Relaxed surfaces of V2GaC (P63/mmc)

Miller indices refer to the conventional cell with roughly a = 2.9 Å, c = 12.8 Å. A slab's termination, or an adsorbate's site, needn't be the most stable one. Unless it was free, the lattice is the bulk crystal's, which may come from another functional.

A (0001) slab with H added as an adsorbate (C14Ga14HV28), relaxed in RPBE with the first 28 atoms held:
57
Lattice="-1.4771 7.6753 0 -7.3855 2.5584 0 0 0 25.3857" pbc="T T F"
Ga -1.477 0.853 5.987
Ga -5.908 3.411 5.987
Ga -2.954 3.411 5.987
Ga -7.386 5.97 5.987
Ga -4.431 5.97 5.987
Ga -1.477 5.97 5.987
Ga -5.908 8.528 5.987
V -2.954 1.706 8.173
V -7.386 4.264 8.173
V -4.431 4.264 8.173
V -1.477 4.264 8.173
V -5.908 6.822 8.173
V -2.954 6.822 8.173
V -7.386 9.381 8.173
C 0 0 9.272
C -4.431 2.558 9.272
C -1.477 2.558 9.272
C -5.908 5.117 9.272
C -2.954 5.117 9.272
C -7.386 7.675 9.272
C -4.431 7.675 9.272
V -1.477 0.853 10.372
V -5.908 3.411 10.372
V -2.954 3.411 10.372
V -7.386 5.97 10.372
V -4.431 5.97 10.372
V -1.477 5.97 10.372
V -5.908 8.528 10.372
Ga -2.955 1.704 12.506
Ga -7.388 4.265 12.501
Ga -4.429 4.266 12.501
Ga -1.477 4.264 12.505
Ga -5.907 6.823 12.506
Ga -2.955 6.823 12.506
Ga -7.385 9.378 12.501
V -5.908 3.411 14.641
V -1.474 0.86 14.658
V -2.957 3.418 14.66
V -7.39 5.964 14.66
V -4.427 5.963 14.658
V -1.47 5.969 14.66
V -5.916 8.527 14.658
C -4.427 2.554 15.766
C -1.484 2.564 15.779
C -5.907 5.123 15.766
C -2.946 5.12 15.779
C -7.387 7.666 15.779
C -4.431 7.675 15.772
C -1.483 7.673 15.766
V -2.95 1.7 16.805
V -7.366 4.253 16.811
V -4.45 4.253 16.811
V -1.477 4.264 16.81
V -5.906 6.829 16.805
V -2.961 6.821 16.805
V -7.386 9.403 16.811
H -5.908 3.411 17.828

A (0001) slab with H added as an adsorbate (C14Ga14HV28), relaxed in RPBE with the first 28 atoms held:
57
Lattice="-1.4771 7.6753 0 -7.3855 2.5584 0 0 0 25.3857" pbc="T T F"
Ga -1.477 0.853 5.987
Ga -5.908 3.411 5.987
Ga -2.954 3.411 5.987
Ga -7.386 5.97 5.987
Ga -4.431 5.97 5.987
Ga -1.477 5.97 5.987
Ga -5.908 8.528 5.987
V -2.954 1.706 8.173
V -7.386 4.264 8.173
V -4.431 4.264 8.173
V -1.477 4.264 8.173
V -5.908 6.822 8.173
V -2.954 6.822 8.173
V -7.386 9.381 8.173
C 0 0 9.272
C -4.431 2.558 9.272
C -1.477 2.558 9.272
C -5.908 5.117 9.272
C -2.954 5.117 9.272
C -7.386 7.675 9.272
C -4.431 7.675 9.272
V -1.477 0.853 10.372
V -5.908 3.411 10.372
V -2.954 3.411 10.372
V -7.386 5.97 10.372
V -4.431 5.97 10.372
V -1.477 5.97 10.372
V -5.908 8.528 10.372
Ga -2.966 1.708 12.503
Ga -7.385 4.27 12.504
Ga -4.423 4.273 12.503
Ga -1.474 4.252 12.503
Ga -5.908 6.822 12.511
Ga -2.96 6.82 12.504
Ga -7.38 9.377 12.504
V -1.503 0.866 14.641
V -5.884 3.427 14.641
V -1.475 5.941 14.641
V -2.954 3.411 14.663
V -7.382 5.967 14.669
V -4.43 5.974 14.669
V -5.913 8.527 14.669
C 0 0 15.643
C -1.476 2.548 15.793
C -4.441 2.562 15.793
C -5.91 5.115 15.8
C -2.946 5.123 15.793
C -7.386 7.677 15.8
C -4.429 7.675 15.8
V -2.97 1.71 16.814
V -7.385 4.188 16.813
V -1.473 4.248 16.814
V -4.42 4.276 16.814
V -5.908 6.822 16.823
V -2.888 6.861 16.813
V -7.452 9.419 16.813
H 0 0 17.946

A (0001) slab with OH added as an adsorbate (C14Ga14HOV28), relaxed in RPBE with the first 28 atoms held:
58
Lattice="-1.4771 7.6753 0 -7.3855 2.5584 0 0 0 25.3857" pbc="T T F"
Ga -1.477 0.853 5.987
Ga -5.908 3.411 5.987
Ga -2.954 3.411 5.987
Ga -7.386 5.97 5.987
Ga -4.431 5.97 5.987
Ga -1.477 5.97 5.987
Ga -5.908 8.528 5.987
V -2.954 1.706 8.173
V -7.386 4.264 8.173
V -4.431 4.264 8.173
V -1.477 4.264 8.173
V -5.908 6.822 8.173
V -2.954 6.822 8.173
V -7.386 9.381 8.173
C 0 0 9.272
C -4.431 2.558 9.272
C -1.477 2.558 9.272
C -5.908 5.117 9.272
C -2.954 5.117 9.272
C -7.386 7.675 9.272
C -4.431 7.675 9.272
V -1.477 0.853 10.372
V -5.908 3.411 10.372
V -2.954 3.411 10.372
V -7.386 5.97 10.372
V -4.431 5.97 10.372
V -1.477 5.97 10.372
V -5.908 8.528 10.372
Ga -2.954 1.707 12.506
Ga -7.382 4.262 12.502
Ga -4.435 4.262 12.502
Ga -1.477 4.264 12.508
Ga -5.91 6.822 12.506
Ga -2.954 6.821 12.506
Ga -7.385 9.385 12.502
V -1.467 0.863 14.653
V -5.908 3.411 14.656
V -2.965 3.419 14.66
V -7.387 5.956 14.66
V -4.428 5.956 14.653
V -1.465 5.975 14.66
V -5.922 8.532 14.653
C -4.431 7.675 15.745
C -4.421 2.551 15.781
C -1.48 2.568 15.765
C -5.907 5.13 15.78
C -2.945 5.115 15.765
C -7.392 7.668 15.765
C -1.489 7.67 15.781
V -2.922 1.685 16.795
V -7.367 4.253 16.83
V -4.451 4.253 16.831
V -1.477 4.264 16.811
V -2.988 6.804 16.795
V -5.907 6.861 16.795
V -7.385 9.403 16.831
O -5.908 3.411 18.145
H -5.908 3.411 19.113

A (0001) slab with OH added as an adsorbate (C14Ga14HOV28), relaxed in RPBE with the first 28 atoms held:
58
Lattice="-1.4771 7.6753 0 -7.3855 2.5584 0 0 0 25.3857" pbc="T T F"
Ga -1.477 0.853 5.987
Ga -5.908 3.411 5.987
Ga -2.954 3.411 5.987
Ga -7.386 5.97 5.987
Ga -4.431 5.97 5.987
Ga -1.477 5.97 5.987
Ga -5.908 8.528 5.987
V -2.954 1.706 8.173
V -7.386 4.264 8.173
V -4.431 4.264 8.173
V -1.477 4.264 8.173
V -5.908 6.822 8.173
V -2.954 6.822 8.173
V -7.386 9.381 8.173
C 0 0 9.272
C -4.431 2.558 9.272
C -1.477 2.558 9.272
C -5.908 5.117 9.272
C -2.954 5.117 9.272
C -7.386 7.675 9.272
C -4.431 7.675 9.272
V -1.477 0.853 10.372
V -5.908 3.411 10.372
V -2.954 3.411 10.372
V -7.386 5.97 10.372
V -4.431 5.97 10.372
V -1.477 5.97 10.372
V -5.908 8.528 10.372
Ga -2.965 1.707 12.503
Ga -7.386 4.271 12.505
Ga -4.425 4.274 12.503
Ga -1.472 4.255 12.503
Ga -5.908 6.823 12.511
Ga -2.959 6.819 12.505
Ga -7.379 9.379 12.505
V -1.505 0.862 14.64
V -5.887 3.433 14.64
V -1.469 5.942 14.64
V -2.954 3.413 14.651
V -7.378 5.967 14.667
V -4.431 5.979 14.668
V -5.915 8.525 14.667
C -7.385 2.56 15.644
C -1.478 2.539 15.786
C -4.447 2.572 15.786
C -5.907 5.112 15.808
C -2.935 5.127 15.787
C -7.39 7.679 15.808
C -4.426 7.68 15.808
V -2.993 1.726 16.808
V -7.39 4.185 16.822
V -1.473 4.222 16.808
V -4.395 4.29 16.808
V -5.908 6.824 16.825
V -2.882 6.859 16.822
V -7.451 9.427 16.823
O -7.384 2.56 18.214
H -7.383 2.56 19.183
